Relaxed structures from a DFT study of these cases:
- cleavage on the (311) plane of TiN (Fm-3m)
- the (311) surface of TiN (Fm-3m)

They can include metastable forms, forms that only their symmetry keeps from distorting, and reference structures, such as a clean host or a free molecule. Many lattices were held, and may come from another functional. Learned potentials proposed many of the starting structures, and made any amorphous part.

A slab (12 N and 12 Ti atoms), relaxed in r2SCAN with the first 6 atoms held:
24
Lattice="2.9921 0 0 1.496 4.9618 0 0 0 27.2" pbc="T T F"
N 0 0 11.991
Ti 1.496 1.353 12.629
N 2.992 2.706 13.267
Ti 1.496 4.06 13.905
N 1.496 0.451 14.543
Ti 2.992 1.804 15.181
Ti 2.992 2.756 6.452
N 1.496 4.038 6.828
Ti 1.496 0.354 7.541
N 2.992 1.787 8.143
Ti 1.496 3.135 8.841
N 2.992 4.512 9.433
Ti 2.992 0.919 10.046
N 1.496 2.239 10.729
Ti 2.992 3.604 11.343
N 1.496 3.162 15.813
Ti 2.992 4.533 16.477
N 2.992 0.884 17.115
Ti 1.496 2.22 17.667
N 2.992 3.614 18.386
Ti 2.992 0.027 19.177
N 1.496 1.332 19.607
Ti 2.992 2.786 20.185
N 1.496 3.84 20.729

A slab (12 N and 12 Ti atoms, net moment 1.1 μB), relaxed in r2SCAN with the first 6 atoms held:
24
Lattice="2.9921 0 0 1.496 4.9618 0 0 0 27.2" pbc="T T F"
N 0 0 11.991
Ti 1.496 1.353 12.629
N 2.992 2.706 13.267
Ti 1.496 4.06 13.905
N 1.496 0.451 14.543
Ti 2.992 1.804 15.181
Ti 2.992 2.794 6.428
N 1.496 4.054 6.826
Ti 1.496 0.338 7.573
N 2.992 1.778 8.134
Ti 1.496 3.118 8.819
N 2.992 4.503 9.439
Ti 2.992 0.922 10.053
N 1.496 2.249 10.728
Ti 2.992 3.61 11.352
N 1.496 3.16 15.815
Ti 2.992 4.529 16.479
N 2.992 0.882 17.114
Ti 1.496 2.218 17.67
N 2.992 3.613 18.386
Ti 2.992 0.025 19.178
N 1.496 1.33 19.608
Ti 2.992 2.784 20.186
N 1.496 3.837 20.73

A slab (24 N and 24 Ti atoms, net moment 2.2 μB), relaxed in r2SCAN with the first 12 atoms held:
48
Lattice="1.496 4.9618 0 -5.9841 0 0 0 0 27.2" pbc="T T F"
N -2.992 0 11.991
N 0 0 11.991
Ti -4.488 1.353 12.629
Ti -1.496 1.353 12.629
N -2.992 2.706 13.267
N 0 2.706 13.267
Ti -4.488 4.06 13.905
Ti -1.496 4.06 13.905
N -4.488 0.451 14.543
N -1.496 0.451 14.543
Ti -2.992 1.804 15.181
Ti 0 1.804 15.181
Ti -2.994 2.796 6.429
Ti -0.002 2.796 6.429
N -4.49 4.056 6.828
N -1.498 4.056 6.828
Ti -4.49 0.343 7.574
Ti -1.498 0.343 7.574
N -2.994 1.78 8.136
N -0.002 1.78 8.136
Ti -4.49 3.118 8.819
Ti -1.498 3.118 8.819
N -2.993 4.504 9.439
N -0.001 4.504 9.439
Ti -2.993 0.923 10.053
Ti -0.001 0.923 10.053
N -4.489 2.249 10.727
N -1.497 2.249 10.727
Ti -2.992 3.61 11.352
Ti 0 3.61 11.352
N -4.488 3.16 15.814
N -1.496 3.16 15.814
Ti -2.991 4.53 16.477
Ti 0.001 4.53 16.477
N -2.992 0.883 17.114
N 0 0.883 17.114
Ti -4.487 2.217 17.668
Ti -1.495 2.217 17.668
N -2.991 3.613 18.385
N 0.001 3.613 18.385
Ti -2.991 0.025 19.177
Ti 0.001 0.025 19.177
N -4.488 1.33 19.607
N -1.496 1.33 19.607
Ti -2.991 2.785 20.185
Ti 0.001 2.785 20.185
N -4.488 3.839 20.729
N -1.495 3.839 20.729

A slab (24 N and 24 Ti atoms), relaxed in r2SCAN with the first 14 atoms held:
48
Lattice="1.496 4.9618 0 -5.9841 0 0 0 0 27.8" pbc="T T F"
Ti -4.488 1.353 11.991
Ti -1.496 1.353 11.991
N -2.992 2.707 12.629
N 0 2.707 12.629
Ti -4.488 4.06 13.267
Ti -1.496 4.06 13.267
N -4.488 0.451 13.905
N -1.496 0.451 13.905
Ti -2.992 1.804 14.543
Ti 0 1.804 14.543
N -4.488 3.158 15.18
N -1.496 3.158 15.18
Ti -2.992 4.511 15.818
Ti 0 4.511 15.818
N -1.5 4.308 6.382
Ti -4.41 0.455 7.046
Ti -1.578 0.471 7.04
N 0.011 1.785 7.46
N -3.003 1.804 7.556
Ti -1.465 3.136 7.986
Ti -4.512 3.053 8.205
N -2.992 4.506 8.783
N -0.003 4.496 8.78
Ti -2.976 0.899 9.497
Ti -0.019 0.914 9.487
N -1.493 2.265 10.047
N -4.489 2.259 10.073
Ti -2.98 3.606 10.693
Ti -0.009 3.62 10.69
N -4.486 4.957 11.358
N -1.495 4.96 11.375
N -2.993 0.905 16.434
N -0.002 0.907 16.451
Ti -4.479 2.245 17.119
Ti -1.508 2.258 17.116
N 0 3.605 17.736
N -2.995 3.599 17.762
Ti -3.009 0.003 18.312
Ti -4.47 4.95 18.322
N -4.485 1.368 19.03
N -1.496 1.358 19.026
Ti 0.024 2.811 19.605
Ti -3.023 2.728 19.823
N -4.5 4.079 20.349
N -1.485 4.06 20.253
Ti -4.406 0.432 20.769
Ti -1.575 0.447 20.763
N -2.988 1.556 21.427

A slab (24 N and 24 Ti atoms), relaxed in r2SCAN with the first 14 atoms held:
48
Lattice="1.496 4.9618 0 -5.9841 0 0 0 0 27.8" pbc="T T F"
N -2.993 0 11.991
N -0.001 0 11.991
Ti -4.489 1.353 12.629
Ti -1.497 1.353 12.629
N -2.993 2.707 13.267
N -0.001 2.707 13.267
Ti -4.489 4.06 13.905
Ti -1.497 4.06 13.905
N -4.489 0.451 14.543
N -1.497 0.451 14.543
Ti -2.993 1.804 15.181
Ti -0.001 1.804 15.181
N -4.489 3.158 15.819
N -1.497 3.158 15.819
Ti -2.988 2.995 6.458
N -4.415 4.135 6.91
N -1.591 4.114 6.924
Ti -1.472 0.318 7.587
Ti -4.525 0.467 7.691
N -2.98 1.821 8.074
N -0.02 1.75 8.176
Ti -4.543 3.092 8.777
Ti -1.447 3.064 8.767
N -2.991 4.525 9.447
N -0.016 4.503 9.414
Ti -2.988 0.957 10.025
Ti -0.013 0.89 10.147
N -4.487 2.258 10.719
N -1.497 2.262 10.715
Ti -0.002 3.607 11.321
Ti -2.987 3.613 11.366
Ti -2.998 4.507 16.444
Ti 0.001 4.513 16.489
N -2.995 0.9 17.091
N 0 0.896 17.096
Ti -1.484 2.268 17.663
Ti -4.493 2.201 17.785
N -2.994 3.594 18.363
N 0.014 3.617 18.396
Ti -2.938 0.065 19.033
Ti -0.051 0.094 19.043
N -1.477 1.408 19.635
N -4.502 1.336 19.736
Ti -2.956 2.69 20.119
Ti -0.025 2.839 20.223
N -4.394 4.006 20.887
N -1.57 3.985 20.901
Ti -4.494 0.163 21.352
